Relaxed crystal structures

Y2AlN3 (Pnma), relaxed in r2SCAN:
{"group": "Pnma", "cell": {"a": 9.431, "b": 3.354, "c": 9.847}, "sites": [["Y", "4c", 0.1558, 0.25, 0.4758], ["Y", "4c", 0.5094, 0.25, 0.6596], ["Al", "4c", 0.2537, 0.25, 0.1998], ["N", "4c", 0.1252, 0.25, 0.0597], ["N", "4c", 0.4367, 0.25, 0.1309], ["N", "4c", 0.2737, 0.25, 0.7957]]}

YN (P63/mmc), relaxed in r2SCAN:
{"group": "P6_3/mmc", "cell": {"a": 4.019, "c": 4.905}, "sites": [["Y", "2c", "1/3", "2/3", 0.25], ["N", "2d", "1/3", "2/3", 0.75]]}

YN (P63/mmc), relaxed in r2SCANh:
{"group": "P6_3/mmc", "cell": {"a": 4.014, "c": 4.898}, "sites": [["Y", "2c", "1/3", "2/3", 0.25], ["N", "2d", "1/3", "2/3", 0.75]]}

Lu3YN4 (P63/mmc), relaxed in r2SCAN:
{"group": "P6_3/mmc", "cell": {"a": 7.854, "c": 4.783}, "sites": [["Y", "2c", "1/3", "2/3", 0.25], ["Lu", "6h", 0.8347, 0.6694, 0.25], ["N", "2d", "1/3", "2/3", 0.75], ["N", "6h", 0.1637, 0.3274, 0.25]]}

Dy3YN4 (P63/mmc), relaxed in r2SCAN:
{"group": "P6_3/mmc", "cell": {"a": 8.024, "c": 4.902}, "sites": [["Y", "2c", "1/3", "2/3", 0.25], ["Dy", "6h", 0.8334, 0.6668, 0.25], ["N", "2d", "1/3", "2/3", 0.75], ["N", "6h", 0.1664, 0.3328, 0.25]]}

YAl4N5 (P63mc), relaxed in r2SCAN:
{"group": "P6_3mc", "cell": {"a": 3.187, "c": 26.081}, "sites": [["Y", "2a", 0, 0, 0], ["Al", "2b", "1/3", "2/3", 0.1023], ["Al", "2b", "1/3", "2/3", 0.6971], ["Al", "2b", "1/3", "2/3", 0.2922], ["Al", "2b", "1/3", "2/3", 0.8873], ["N", "2b", "1/3", "2/3", 0.5762], ["N", "2b", "1/3", "2/3", 0.174], ["N", "2b", "1/3", "2/3", 0.7689], ["N", "2b", "1/3", "2/3", 0.364], ["N", "2b", "1/3", "2/3", 0.9587]]}

LaYN2 (Pna21), relaxed in r2SCAN:
{"group": "Pna2_1", "cell": {"a": 7.052, "b": 8.195, "c": 5.398}, "sites": [["Y", "4a", 0.0751, 0.1252, 0], ["La", "4a", 0.0896, 0.6239, -0.0077], ["N", "4a", 0.0716, 0.1183, 0.4278], ["N", "4a", 0.0977, 0.6362, 0.4557]]}

LaY3N4 (Pmn21), relaxed in r2SCAN:
{"group": "Pmn2_1", "cell": {"a": 8.141, "b": 7.074, "c": 5.079}, "sites": [["La", "2a", 0, 0.8389, 0], ["Y", "4b", 0.2497, 0.3371, 0.0035], ["Y", "2a", 0, 0.1788, 0.5035], ["N", "4b", 0.2582, 0.6592, 0.9753], ["N", "2a", 0, 0.1875, 0.9755], ["N", "2a", 0, 0.84, 0.4907]]}

Y2Hf3N6 (C2/m), relaxed in r2SCAN:
{"group": "C2/m", "cell": {"a": 5.653, "b": 9.736, "c": 5.826, "beta": 108.85}, "sites": [["Y", "4g", 0, 0.1688, 0], ["Hf", "2c", 0, 0, 0.5], ["Hf", "4h", 0, 0.3367, 0.5], ["N", "4i", 0.2458, 0, 0.2898], ["N", "8j", 0.2709, 0.3236, 0.2814]]}

Y2Th3N6 (C2/m), relaxed in r2SCAN:
{"group": "C2/m", "cell": {"a": 6.354, "b": 10.843, "c": 6.072, "beta": 110.1}, "sites": [["Y", "4g", 0, 0.1689, 0], ["Th", "2c", 0, 0, 0.5], ["Th", "4h", 0, 0.3405, 0.5], ["N", "4i", 0.2093, 0, 0.2597], ["N", "8j", 0.279, 0.3113, 0.2714]]}

Th3N4 (R-3m), relaxed in r2SCAN:
{"group": "R-3m", "cell": {"a": 3.874, "c": 27.463}, "sites": [["Th", "3a", 0, 0, 0], ["Th", "6c", 0, 0, 0.2219], ["N", "6c", 0, 0, 0.1325], ["N", "6c", 0, 0, 0.377]]}

YHf3N5 (Cmcm), relaxed in PBEsol:
{"group": "Cmcm", "cell": {"a": 3.164, "b": 10.507, "c": 13.341}, "sites": [["Y", "4c", 0, 0.5217, 0.25], ["Hf", "4a", 0, 0, 0], ["Hf", "8f", 0, 0.266, 0.1139], ["N", "4c", 0, 0.176, 0.25], ["N", "8f", 0, 0.3662, 0.5494], ["N", "8f", 0, 0.1018, 0.6411]]}
